Relaxed structures from a DFT study of these cases:
- methoxo(methyl)bis(methylcyclopentadienyl)hafnium adsorbed on a full inhibitor layer of 3-hexyne (bound by hexyne → C6H9* + ½ H2; 3.2 per nm²) on bare Ru(0001)
- the reaction Hf(MeCp)2Me(OMe) → C14H19HfO* + H* (by C-H scission; Hf(MeCp)2Me(OMe) = methoxo(methyl)bis(methylcyclopentadienyl)hafnium) at a full inhibitor layer of 3-hexyne (bound by hexyne → C6H9* + ½ H2; 3.2 per nm²) on bare Ru(0001)
- the reaction Hf(MeCp)2Me(OMe) → Hf(MeCp)2(OMe)* + Me* (Hf(MeCp)2Me(OMe) = methoxo(methyl)bis(methylcyclopentadienyl)hafnium) at a full inhibitor layer of 3-hexyne (bound by hexyne → C6H9* + ½ H2; 3.2 per nm²) on bare Ru(0001)
- methoxo(methyl)bis(methylcyclopentadienyl)hafnium adsorbed on a full inhibitor layer of 3-hexyne (bound by hexyne → C6H9* + ½ H2; 3.2 per nm²), less one molecule per cell, on bare Ru(0001)
- the reaction Hf(MeCp)2Me(OMe) → C14H19HfO* + H* (by C-H scission; Hf(MeCp)2Me(OMe) = methoxo(methyl)bis(methylcyclopentadienyl)hafnium) at a full inhibitor layer of 3-hexyne (bound by hexyne → C6H9* + ½ H2; 3.2 per nm²), less one molecule per cell, on bare Ru(0001)
- the reaction Hf(MeCp)2Me(OMe) → Hf(MeCp)2(OMe)* + Me* (Hf(MeCp)2Me(OMe) = methoxo(methyl)bis(methylcyclopentadienyl)hafnium) at a full inhibitor layer of 3-hexyne (bound by hexyne → C6H9* + ½ H2; 3.2 per nm²), less one molecule per cell, on bare Ru(0001)

They can include metastable forms and reference structures, such as a clean host or a free molecule. Learned potentials proposed many of the starting structures, and made any amorphous part.

A slab (C44H65HfORu100), relaxed in r2SCAN+rVV10 with the first 50 atoms held:
211
Lattice="13.485 0 0 -6.7425 11.6784 0 0 0 32.5" pbc="T T F"
Ru 0 1.557 6
Ru 2.697 1.557 6
Ru 5.394 1.557 6
Ru 8.091 1.557 6
Ru 10.788 1.557 6
Ru -1.349 3.893 6
Ru 1.348 3.893 6
Ru 4.045 3.893 6
Ru 6.742 3.893 6
Ru 9.439 3.893 6
Ru -2.697 6.229 6
Ru 0 6.229 6
Ru 2.697 6.229 6
Ru 5.394 6.229 6
Ru 8.091 6.229 6
Ru -4.046 8.564 6
Ru -1.349 8.564 6
Ru 1.348 8.564 6
Ru 4.045 8.564 6
Ru 6.742 8.564 6
Ru -5.394 10.9 6
Ru -2.697 10.9 6
Ru 0 10.9 6
Ru 2.697 10.9 6
Ru 5.394 10.9 6
Ru 1.348 0.779 8.126
Ru 4.045 0.779 8.126
Ru 6.742 0.779 8.126
Ru 9.439 0.779 8.126
Ru 12.136 0.779 8.126
Ru 0 3.114 8.126
Ru 2.697 3.114 8.126
Ru 5.394 3.114 8.126
Ru 8.091 3.114 8.126
Ru 10.788 3.114 8.126
Ru -1.349 5.45 8.126
Ru 1.348 5.45 8.126
Ru 4.045 5.45 8.126
Ru 6.742 5.45 8.126
Ru 9.439 5.45 8.126
Ru -2.697 7.786 8.126
Ru 0 7.786 8.126
Ru 2.697 7.786 8.126
Ru 5.394 7.786 8.126
Ru 8.091 7.786 8.126
Ru -4.046 10.121 8.126
Ru -1.349 10.121 8.126
Ru 1.348 10.121 8.126
Ru 4.045 10.121 8.126
Ru 6.742 10.121 8.126
Ru -0.01 1.551 10.239
Ru 8.095 1.558 10.248
Ru 10.79 1.558 10.232
Ru -1.353 3.888 10.236
Ru 1.342 3.901 10.203
Ru 4.044 3.877 10.227
Ru 9.437 3.907 10.23
Ru 0.001 6.239 10.246
Ru 2.701 6.21 10.238
Ru -4.045 8.559 10.213
Ru -1.34 8.57 10.232
Ru 1.358 8.568 10.236
Ru 4.039 8.56 10.236
Ru -2.701 10.897 10.247
Ru 0.01 10.907 10.233
Ru 2.698 10.918 10.248
Ru 5.396 10.895 10.246
Ru 2.701 1.57 10.254
Ru 5.406 1.574 10.254
Ru 6.73 3.878 10.253
Ru -2.693 6.243 10.262
Ru 5.385 6.208 10.269
Ru 8.097 6.236 10.267
Ru 6.74 8.573 10.254
Ru -5.387 10.881 10.253
Ru 4.007 0.749 12.281
Ru 1.364 0.756 12.275
Ru 2.692 3.072 12.33
Ru 8.074 3.13 12.328
Ru 10.743 3.196 12.34
Ru 1.326 5.442 12.267
Ru -1.309 5.469 12.286
Ru 6.749 5.482 12.299
Ru 2.665 7.724 12.346
Ru -2.622 7.759 12.345
Ru -0.002 7.777 12.343
Ru 5.437 7.776 12.288
Ru -1.342 10.123 12.262
Ru 1.314 10.145 12.345
Ru 6.724 10.151 12.291
Ru 6.779 0.73 12.384
Ru 12.147 0.73 12.384
Ru 9.478 0.825 12.356
Ru 0.031 3.141 12.365
Ru 4.038 5.507 12.389
Ru 9.475 5.51 12.357
Ru 8.001 7.751 12.385
Ru -4.031 10.141 12.369
Ru 4.062 10.108 12.396
Ru 5.41 3.112 12.72
C -1.318 2.323 13.784
C -4.105 8.502 13.785
C 2.657 9.2 13.805
C 10.893 1.727 13.879
C -3.95 7.096 13.912
C 1.349 8.65 13.886
C 4.212 4.185 14.041
C 6.481 1.985 14.077
C 3.577 2.954 14.121
C 7.133 3.203 14.131
C -0.297 3.008 14.51
C -4.076 9.755 14.504
C 3.714 9.811 14.547
H 5.322 0.281 14.585
C 6.321 0.714 14.629
C 4.257 5.481 14.592
H 7.28 9.928 14.718
H -1.384 4.85 14.776
H 5.238 5.907 14.792
H 5.057 8.132 14.841
H -1.368 8.096 14.906
H -0.887 9.784 14.948
H 0.46 2.366 14.956
H -3.136 9.973 15.013
H 3.441 10.752 15.015
H 2.831 1.199 15.053
H 7.252 5.108 15.074
H 9.46 0.833 15.184
H 9.644 5.364 15.172
C -5.296 10.261 15.233
C 10.314 1.502 15.257
C 3.392 2.093 15.343
C 7.331 4.052 15.35
C -0.646 4.237 15.311
H 2.22 5.46 15.251
C 9.71 6.449 15.27
C 0.746 8.4 15.263
H -5.323 11.354 15.268
H 3.019 7.023 15.422
C -0.713 8.808 15.411
C 4.676 9.007 15.382
H 1.15 11.108 15.399
H 0.231 4.862 15.492
C 3.162 5.95 15.509
H 0.839 7.334 15.488
H 9.904 2.462 15.595
H 8.377 3.921 15.65
H -2.744 6.646 15.589
C 7.188 0.189 15.746
H 4.37 1.739 15.685
H 5.532 9.614 15.673
H 11.904 0.152 15.845
H 7.711 6.962 15.955
H 1.355 8.935 16.002
H 7.762 0.995 16.204
H 1.779 3.267 16.244
C 11.323 0.972 16.273
H 5.388 3.896 16.301
H -1.082 3.981 16.288
C 8.739 6.964 16.326
H 4.2 8.65 16.306
H -5.352 9.899 16.269
C 2.709 2.777 16.529
C 6.437 3.736 16.542
H -0.988 8.878 16.467
H -0.16 11.406 16.529
H 12.027 1.746 16.577
H 3.394 5.726 16.558
H -4.505 7.993 16.588
H 6.555 2.699 16.856
H 3.356 3.532 16.976
H 10.814 0.607 17.169
H 8.784 6.354 17.232
H -2.374 10.979 17.171
H 2.485 2.032 17.297
H 6.693 4.375 17.39
H -2.247 7.237 17.689
H 2.004 10.701 17.683
H 0.423 7.282 17.951
H -4.002 9.124 18.226
C -2.641 10.89 18.216
H 1.989 9.03 18.272
C 1.695 10.06 18.518
H 6.352 0.977 18.551
H 4.955 2.058 18.616
C -1.701 7.221 18.62
O 0.325 10.171 18.74
C -0.291 7.228 18.762
C -3.502 9.911 18.769
C 5.46 1.233 19.126
C 4.553 0.057 19.261
H 2.256 10.368 19.409
Hf -1.206 9.409 19.672
C -2.264 7.152 19.919
H 5.781 1.592 20.104
C 0.027 7.188 20.136
H -3.317 7.128 20.154
H 2.102 7.769 20.243
C -3.579 10.137 20.161
C -2.767 11.256 20.46
H 1.781 6.086 20.65
C 1.392 7.104 20.737
C -1.202 7.152 20.847
H -4.144 9.554 20.872
H 4.136 -0.001 21.44
C -0.407 9.972 21.699
H -0.204 11.048 21.715
H 1.371 7.359 21.796
H -1.294 7.13 21.923
H 0.544 9.464 21.891
H -1.064 9.755 22.548

A slab (C44H65HfORu100), relaxed in r2SCAN+rVV10 with the first 50 atoms held:
211
Lattice="13.485 0 0 -6.7425 11.6784 0 0 0 32.5" pbc="T T F"
Ru 0 1.557 6
Ru 2.697 1.557 6
Ru 5.394 1.557 6
Ru 8.091 1.557 6
Ru 10.788 1.557 6
Ru -1.349 3.893 6
Ru 1.348 3.893 6
Ru 4.045 3.893 6
Ru 6.742 3.893 6
Ru 9.439 3.893 6
Ru -2.697 6.229 6
Ru 0 6.229 6
Ru 2.697 6.229 6
Ru 5.394 6.229 6
Ru 8.091 6.229 6
Ru -4.046 8.564 6
Ru -1.349 8.564 6
Ru 1.348 8.564 6
Ru 4.045 8.564 6
Ru 6.742 8.564 6
Ru -5.394 10.9 6
Ru -2.697 10.9 6
Ru 0 10.9 6
Ru 2.697 10.9 6
Ru 5.394 10.9 6
Ru 1.348 0.779 8.126
Ru 4.045 0.779 8.126
Ru 6.742 0.779 8.126
Ru 9.439 0.779 8.126
Ru 12.136 0.779 8.126
Ru 0 3.114 8.126
Ru 2.697 3.114 8.126
Ru 5.394 3.114 8.126
Ru 8.091 3.114 8.126
Ru 10.788 3.114 8.126
Ru -1.349 5.45 8.126
Ru 1.348 5.45 8.126
Ru 4.045 5.45 8.126
Ru 6.742 5.45 8.126
Ru 9.439 5.45 8.126
Ru -2.697 7.786 8.126
Ru 0 7.786 8.126
Ru 2.697 7.786 8.126
Ru 5.394 7.786 8.126
Ru 8.091 7.786 8.126
Ru -4.046 10.121 8.126
Ru -1.349 10.121 8.126
Ru 1.348 10.121 8.126
Ru 4.045 10.121 8.126
Ru 6.742 10.121 8.126
Ru -0.009 1.551 10.238
Ru 8.095 1.558 10.247
Ru 10.79 1.559 10.233
Ru -1.353 3.889 10.237
Ru 1.343 3.901 10.202
Ru 4.044 3.877 10.228
Ru 9.438 3.909 10.231
Ru 0 6.238 10.246
Ru 2.702 6.209 10.239
Ru -4.045 8.558 10.212
Ru -1.341 8.569 10.235
Ru 1.359 8.567 10.235
Ru 4.04 8.56 10.235
Ru -2.702 10.897 10.247
Ru 0.011 10.905 10.231
Ru 2.698 10.918 10.247
Ru 5.396 10.896 10.246
Ru 2.701 1.569 10.253
Ru 5.407 1.573 10.252
Ru 6.729 3.878 10.254
Ru -2.694 6.241 10.262
Ru 5.384 6.207 10.27
Ru 8.097 6.237 10.269
Ru 6.74 8.573 10.25
Ru -5.389 10.882 10.252
Ru 1.363 0.755 12.275
Ru 4.008 0.751 12.279
Ru 2.691 3.073 12.33
Ru 8.074 3.127 12.329
Ru 10.744 3.19 12.34
Ru 1.327 5.441 12.267
Ru -1.31 5.47 12.287
Ru 6.748 5.482 12.299
Ru 2.67 7.724 12.345
Ru -2.622 7.757 12.348
Ru 0.001 7.777 12.34
Ru 5.438 7.777 12.287
Ru -1.341 10.124 12.262
Ru 1.316 10.142 12.345
Ru 6.724 10.15 12.29
Ru 6.777 0.727 12.379
Ru 12.148 0.733 12.383
Ru 9.479 0.825 12.355
Ru 0.032 3.145 12.363
Ru 4.04 5.506 12.394
Ru 9.47 5.515 12.363
Ru 8.005 7.754 12.385
Ru -4.031 10.142 12.362
Ru 4.064 10.109 12.393
Ru 5.413 3.109 12.722
C -1.313 2.33 13.785
C -4.086 8.518 13.779
C 2.668 9.199 13.806
C 10.904 1.723 13.884
C -3.973 7.107 13.918
C 1.364 8.643 13.884
C 4.229 4.187 14.048
C 6.468 1.96 14.076
C 3.573 2.966 14.121
C 7.14 3.168 14.133
C -0.296 3.024 14.508
C -4.039 9.771 14.499
C 3.726 9.81 14.545
H 5.316 0.247 14.589
C 6.311 0.689 14.627
C 4.285 5.48 14.603
H -1.409 4.851 14.786
H 5.269 5.907 14.786
H -1.328 8.037 14.848
H 5.079 8.135 14.828
H 7.329 9.885 14.81
H 2.809 1.213 15.043
H 0.467 2.389 14.954
H -0.889 9.729 15.028
H -3.087 9.984 14.986
H 3.454 10.75 15.015
H 7.261 5.063 15.077
H 9.489 0.821 15.205
H 9.652 5.41 15.226
H -5.312 11.383 15.195
C 10.339 1.495 15.269
C 3.382 2.098 15.338
C -0.65 4.252 15.309
H 2.261 5.452 15.303
C 9.645 6.499 15.3
C 0.77 8.361 15.257
C -5.239 10.293 15.25
C 7.344 4.009 15.354
H 3.054 7.022 15.442
C -0.696 8.724 15.416
C 4.697 9.009 15.371
H 1.148 11.081 15.373
H 0.219 4.893 15.471
C 3.205 5.95 15.536
H 0.888 7.293 15.459
H 9.929 2.453 15.612
H 8.394 3.883 15.648
C 7.199 0.169 15.729
H 4.356 1.729 15.675
H -2.848 6.777 15.679
H 5.553 9.621 15.653
H 11.936 0.147 15.842
H 7.574 6.867 15.852
H 1.367 8.896 16.006
H 7.786 0.978 16.166
H 1.788 3.291 16.25
C 11.363 0.97 16.274
H 5.403 3.847 16.304
H -1.061 3.992 16.296
C 8.575 6.972 16.278
H 4.233 8.651 16.3
H -5.22 10.024 16.316
C 2.709 2.782 16.53
C 6.453 3.696 16.549
H 8.704 8.027 16.509
H -0.985 8.7 16.469
H -0.13 11.398 16.533
H 12.073 1.745 16.562
H 3.459 5.738 16.583
H 6.575 2.662 16.876
H 3.368 3.521 16.985
H -2.116 10.72 17.118
H 10.867 0.611 17.179
H 8.617 6.402 17.21
H 2.469 2.033 17.289
H 6.702 4.347 17.39
H 2.14 10.684 17.487
H -1.839 6.831 17.758
H 0.823 7.186 17.767
H -3.561 8.665 18.049
C -2.402 10.564 18.149
H 2.335 9.074 18.204
C 1.955 10.088 18.388
H 4.93 1.755 18.567
C -1.213 6.921 18.634
C 0.192 7.086 18.64
C -3.164 9.477 18.638
H 6.43 0.833 18.703
O 0.598 10.085 18.704
C 5.454 1.002 19.162
H 2.538 10.523 19.209
C -2.076 11.414 19.234
H 2.746 7.087 19.601
Hf -0.866 9.184 19.612
C -1.64 6.835 19.983
C 0.642 7.127 19.977
C -3.314 9.646 20.033
H 5.616 1.416 20.158
H -2.656 6.692 20.318
C 2.06 7.25 20.432
C -2.638 10.834 20.396
H -3.84 8.985 20.704
C -0.503 6.98 20.806
H 2.28 8.232 20.856
H 2.281 6.509 21.202
H -2.557 11.237 21.393
C -0.193 9.815 21.67
H -0.06 10.903 21.685
H -0.495 6.975 21.885
H 0.769 9.369 21.941
H -0.895 9.568 22.473

A slab (C44H65HfORu100), relaxed in r2SCAN+rVV10 with the first 50 atoms held:
211
Lattice="13.485 0 0 -6.7425 11.6784 0 0 0 32.5" pbc="T T F"
Ru 0 1.557 6
Ru 2.697 1.557 6
Ru 5.394 1.557 6
Ru 8.091 1.557 6
Ru 10.788 1.557 6
Ru -1.349 3.893 6
Ru 1.348 3.893 6
Ru 4.045 3.893 6
Ru 6.742 3.893 6
Ru 9.439 3.893 6
Ru -2.697 6.229 6
Ru 0 6.229 6
Ru 2.697 6.229 6
Ru 5.394 6.229 6
Ru 8.091 6.229 6
Ru -4.046 8.564 6
Ru -1.349 8.564 6
Ru 1.348 8.564 6
Ru 4.045 8.564 6
Ru 6.742 8.564 6
Ru -5.394 10.9 6
Ru -2.697 10.9 6
Ru 0 10.9 6
Ru 2.697 10.9 6
Ru 5.394 10.9 6
Ru 1.348 0.779 8.126
Ru 4.045 0.779 8.126
Ru 6.742 0.779 8.126
Ru 9.439 0.779 8.126
Ru 12.136 0.779 8.126
Ru 0 3.114 8.126
Ru 2.697 3.114 8.126
Ru 5.394 3.114 8.126
Ru 8.091 3.114 8.126
Ru 10.788 3.114 8.126
Ru -1.349 5.45 8.126
Ru 1.348 5.45 8.126
Ru 4.045 5.45 8.126
Ru 6.742 5.45 8.126
Ru 9.439 5.45 8.126
Ru -2.697 7.786 8.126
Ru 0 7.786 8.126
Ru 2.697 7.786 8.126
Ru 5.394 7.786 8.126
Ru 8.091 7.786 8.126
Ru -4.046 10.121 8.126
Ru -1.349 10.121 8.126
Ru 1.348 10.121 8.126
Ru 4.045 10.121 8.126
Ru 6.742 10.121 8.126
Ru -0.012 1.552 10.24
Ru 2.701 1.567 10.248
Ru 8.093 1.551 10.249
Ru 10.79 1.558 10.231
Ru -1.355 3.884 10.233
Ru 1.336 3.903 10.197
Ru 4.046 3.881 10.22
Ru 6.729 3.88 10.248
Ru 9.439 3.907 10.235
Ru -0.001 6.239 10.245
Ru 2.705 6.209 10.236
Ru -4.045 8.56 10.213
Ru -1.339 8.572 10.228
Ru 1.361 8.572 10.228
Ru 4.039 8.558 10.238
Ru 0.009 10.91 10.244
Ru 5.395 10.894 10.245
Ru 5.41 1.575 10.261
Ru -2.693 6.245 10.265
Ru 5.385 6.208 10.274
Ru 8.091 6.235 10.258
Ru 6.739 8.571 10.251
Ru -5.387 10.88 10.253
Ru -2.7 10.895 10.25
Ru 2.698 10.917 10.251
Ru 1.359 0.758 12.269
Ru 4.01 0.751 12.283
Ru 2.7 3.077 12.295
Ru 8.079 3.125 12.314
Ru 10.738 3.209 12.348
Ru -1.306 5.447 12.298
Ru 1.336 5.434 12.264
Ru 6.749 5.484 12.3
Ru 9.465 5.491 12.341
Ru 2.659 7.722 12.346
Ru 5.435 7.773 12.291
Ru -1.346 10.125 12.27
Ru 6.72 10.147 12.288
Ru 6.784 0.731 12.409
Ru 12.154 0.724 12.377
Ru 9.476 0.821 12.355
Ru 0.031 3.14 12.374
Ru 4.033 5.493 12.403
Ru -2.675 7.769 12.368
Ru 0.032 7.792 12.35
Ru 8.007 7.758 12.393
Ru 1.313 10.145 12.351
Ru 4.066 10.1 12.398
Ru -4.032 10.156 12.376
Ru 5.421 3.111 12.712
H -1.289 7.004 13.359
C -1.325 2.319 13.776
C -4.201 8.572 13.823
C 2.663 9.186 13.811
C 10.89 1.711 13.86
C -3.948 7.19 13.941
C 1.347 8.666 13.915
C 4.186 4.111 14.041
C 6.505 2.057 14.102
C 3.587 2.863 14.067
C 7.161 3.273 14.113
C -0.309 2.991 14.522
C -4.144 9.828 14.525
C 3.747 9.757 14.545
H 5.365 0.36 14.644
C 4.193 5.395 14.616
H 7.216 10.176 14.65
C 6.356 0.804 14.685
H -1.405 4.82 14.847
H 5.159 5.837 14.845
H 5.031 8.022 14.758
H 3.437 0.903 14.907
H 7.386 5.229 14.922
H 0.422 2.333 14.986
H -1.375 8.304 14.982
H 3.506 10.688 15.047
H 9.477 0.743 15.124
H -0.778 9.947 15.08
H -3.211 10.007 15.064
C 10.305 1.442 15.226
C 3.235 1.943 15.2
H 2.135 5.327 15.196
H 9.786 5.466 15.196
C -5.358 10.368 15.235
H 2.142 1.981 15.262
C 7.464 4.188 15.262
C -3.677 6.553 15.284
C 0.761 8.436 15.304
C 4.694 8.893 15.336
C -0.667 4.192 15.359
H -5.291 11.448 15.385
H 8.534 4.052 15.459
C 3.065 5.799 15.525
H 2.92 6.876 15.513
H 0.779 7.36 15.509
C -0.662 8.944 15.497
H 9.855 2.377 15.583
H 0.207 4.811 15.571
H -2.639 6.795 15.552
H 5.58 9.454 15.633
H 1.084 11.165 15.617
H 11.934 0.132 15.8
C 7.19 0.343 15.855
H 1.43 8.908 16.038
H 7.84 7.029 16.089
C 11.317 0.917 16.243
H 7.826 1.146 16.226
H -5.504 9.9 16.219
H -1.1 3.886 16.323
H 4.22 8.516 16.253
H 5.636 4.186 16.433
C 8.888 7.036 16.401
H 11.988 1.708 16.58
H 4.887 2.042 16.6
C 3.813 2.216 16.579
C 6.7 4.004 16.565
H 3.258 5.496 16.564
H -0.93 8.973 16.556
H 6.526 0.039 16.668
H -4.34 8.055 16.691
H 3.625 3.244 16.891
H 6.825 2.995 16.962
H 10.808 0.506 17.119
H 3.348 1.546 17.305
H 7.076 4.707 17.313
H 8.993 6.401 17.285
H -0.406 6.515 17.532
H -2.132 10.703 17.502
H -2.073 5.627 17.588
H -3.749 10.063 17.794
C -1.445 6.473 17.855
H 0.384 10.074 18.059
C -2.86 10.472 18.287
O -1.945 7.423 18.562
H -3.164 11.426 18.731
H 5.741 0.766 18.757
C 0.19 9.89 19.105
H 0.787 7.762 19.349
H 8.535 7.8 19.281
C 6.146 0.606 19.756
H 7.074 1.18 19.831
C 0.414 8.677 19.787
Hf -2.081 8.996 19.801
H 10.089 5.589 19.892
C -0.334 10.84 20.025
H -4.94 10.34 20.133
C -4.431 8.174 20.151
H 5.439 1.023 20.476
C -4.417 9.518 20.593
C -3.378 5.932 20.927
C -3.61 7.404 21.012
C -0.003 8.843 21.125
C -0.454 10.183 21.27
H -2.415 5.652 21.357
H 9.331 5.386 21.471
C -3.573 9.595 21.72
H 0.044 8.097 21.904
C -3.069 8.292 21.974
H -0.811 10.636 22.184
H -3.353 10.486 22.288
H -2.403 8.014 22.777

A slab (C44H65HfORu100), relaxed in r2SCAN+rVV10 with the first 50 atoms held:
211
Lattice="13.485 0 0 -6.7425 11.6784 0 0 0 32.5" pbc="T T F"
Ru 0 1.557 6
Ru 2.697 1.557 6
Ru 5.394 1.557 6
Ru 8.091 1.557 6
Ru 10.788 1.557 6
Ru -1.349 3.893 6
Ru 1.348 3.893 6
Ru 4.045 3.893 6
Ru 6.742 3.893 6
Ru 9.439 3.893 6
Ru -2.697 6.229 6
Ru 0 6.229 6
Ru 2.697 6.229 6
Ru 5.394 6.229 6
Ru 8.091 6.229 6
Ru -4.046 8.564 6
Ru -1.349 8.564 6
Ru 1.348 8.564 6
Ru 4.045 8.564 6
Ru 6.742 8.564 6
Ru -5.394 10.9 6
Ru -2.697 10.9 6
Ru 0 10.9 6
Ru 2.697 10.9 6
Ru 5.394 10.9 6
Ru 1.348 0.779 8.126
Ru 4.045 0.779 8.126
Ru 6.742 0.779 8.126
Ru 9.439 0.779 8.126
Ru 12.136 0.779 8.126
Ru 0 3.114 8.126
Ru 2.697 3.114 8.126
Ru 5.394 3.114 8.126
Ru 8.091 3.114 8.126
Ru 10.788 3.114 8.126
Ru -1.349 5.45 8.126
Ru 1.348 5.45 8.126
Ru 4.045 5.45 8.126
Ru 6.742 5.45 8.126
Ru 9.439 5.45 8.126
Ru -2.697 7.786 8.126
Ru 0 7.786 8.126
Ru 2.697 7.786 8.126
Ru 5.394 7.786 8.126
Ru 8.091 7.786 8.126
Ru -4.046 10.121 8.126
Ru -1.349 10.121 8.126
Ru 1.348 10.121 8.126
Ru 4.045 10.121 8.126
Ru 6.742 10.121 8.126
Ru -0.011 1.551 10.241
Ru 8.094 1.56 10.25
Ru 10.791 1.56 10.231
Ru -1.355 3.887 10.236
Ru 1.342 3.9 10.2
Ru 4.045 3.878 10.225
Ru 9.44 3.904 10.234
Ru -0.001 6.239 10.248
Ru 2.703 6.211 10.232
Ru -4.044 8.56 10.213
Ru -1.338 8.573 10.23
Ru 1.357 8.571 10.229
Ru 4.039 8.56 10.237
Ru -2.701 10.899 10.245
Ru 0.01 10.908 10.233
Ru 2.701 10.921 10.246
Ru 5.399 10.893 10.238
Ru 2.702 1.569 10.254
Ru 5.407 1.574 10.254
Ru 6.729 3.878 10.255
Ru -2.697 6.242 10.25
Ru 5.386 6.209 10.268
Ru 8.094 6.235 10.263
Ru 6.741 8.573 10.253
Ru -5.388 10.882 10.253
Ru 1.366 0.757 12.274
Ru 4.006 0.75 12.28
Ru 9.471 0.821 12.349
Ru 2.692 3.078 12.326
Ru 8.073 3.131 12.33
Ru 10.746 3.209 12.345
Ru 1.339 5.429 12.283
Ru -1.336 5.451 12.303
Ru 6.748 5.485 12.298
Ru 2.678 7.735 12.34
Ru -2.643 7.769 12.332
Ru 5.44 7.775 12.287
Ru -1.343 10.12 12.26
Ru 1.313 10.149 12.338
Ru 6.725 10.152 12.287
Ru 6.778 0.733 12.387
Ru 12.141 0.729 12.383
Ru 0.031 3.132 12.368
Ru 4.035 5.511 12.388
Ru 9.477 5.513 12.353
Ru 0.005 7.801 12.373
Ru 8.005 7.753 12.386
Ru -4.03 10.146 12.367
Ru 4.068 10.115 12.398
Ru 5.411 3.118 12.719
H -0.016 6.234 13.364
C -1.272 2.236 13.808
C -4.11 8.512 13.789
C 2.69 9.192 13.805
C 10.888 1.766 13.874
C -3.948 7.109 13.915
C 1.364 8.696 13.896
C 4.216 4.193 14.041
C 6.473 1.99 14.078
C 3.572 2.966 14.119
C 7.13 3.207 14.133
C -0.251 2.919 14.528
C -4.078 9.767 14.502
H 5.308 0.284 14.572
C 6.303 0.723 14.633
C 4.269 5.488 14.593
C 3.734 9.816 14.551
H 7.279 9.964 14.704
H 5.253 5.913 14.783
H 5.106 8.157 14.838
H 0.55 2.288 14.907
H 2.807 1.218 15.049
H -1.448 4.65 14.963
H -1.328 8.077 14.957
H -3.138 9.988 15.009
H 3.436 10.743 15.03
H 9.406 0.84 15.096
H 7.248 5.115 15.077
H -0.885 9.771 15.055
C 10.253 1.513 15.221
H 9.637 5.377 15.171
C -5.295 10.267 15.236
C 3.383 2.104 15.339
H 2.238 5.479 15.272
C 9.714 6.461 15.273
C 0.789 8.412 15.272
H -5.307 11.358 15.306
C -0.611 4.096 15.4
C 7.326 4.058 15.352
H 3.051 7.036 15.438
C 4.709 9.023 15.382
H 0.223 4.795 15.502
C 3.186 5.962 15.521
H 0.91 7.343 15.471
C -0.671 8.783 15.47
H 1.066 11.078 15.478
H 9.821 2.463 15.559
H -2.734 6.646 15.581
H 4.357 1.73 15.671
H 8.372 3.93 15.655
H 5.555 9.641 15.678
C 7.138 0.207 15.779
H 11.831 0.167 15.855
H 7.733 7.036 15.952
H 1.405 8.939 16.021
H 7.743 1.005 16.213
C 11.219 0.968 16.272
H 1.798 3.305 16.252
H 5.381 3.904 16.299
C 8.753 6.977 16.341
H 4.235 8.653 16.303
H -5.359 9.869 16.259
H -0.905 3.777 16.411
C 2.716 2.791 16.532
C 6.43 3.745 16.544
H -0.914 8.803 16.534
H 11.897 1.744 16.627
H 3.427 5.734 16.568
H -0.254 11.488 16.566
H -4.45 7.978 16.669
H 6.548 2.709 16.863
H 3.38 3.525 16.99
H 10.673 0.575 17.135
H 8.755 6.318 17.213
H 2.471 2.041 17.29
H -2.837 9.615 17.258
H 6.684 4.39 17.39
H 0.578 7.11 17.73
H -2.239 7.232 17.661
H 1.813 10.739 17.765
H -2.518 11.275 17.755
C -2.814 10.284 18.122
C 1.536 9.855 18.332
H 0.429 5.547 18.526
H -3.849 10.379 18.471
H 5.566 1.387 18.553
H 2.266 9.088 18.573
C 0.443 6.627 18.698
C -2.058 7.299 18.723
O 0.31 9.711 18.72
H 7.226 0.923 18.943
H 1.314 6.852 19.316
C 6.276 1.25 19.37
C -0.821 7.064 19.36
H -4.062 7.861 19.521
C -3.024 7.629 19.71
Hf -1.406 9.538 19.718
H 6.44 2.23 19.826
H 3.56 0.47 20.16
C 5.761 0.274 20.374
C 4.4 0.009 20.658
C -1.012 7.301 20.745
C -2.382 7.612 20.963
C -0.209 11.127 21.23
H 0.871 11.068 21.231
H -0.251 7.205 21.507
C -2.414 10.713 21.678
H -2.84 7.814 21.918
C -1.086 10.362 22.032
H -3.318 10.311 22.109
H -0.796 9.641 22.781
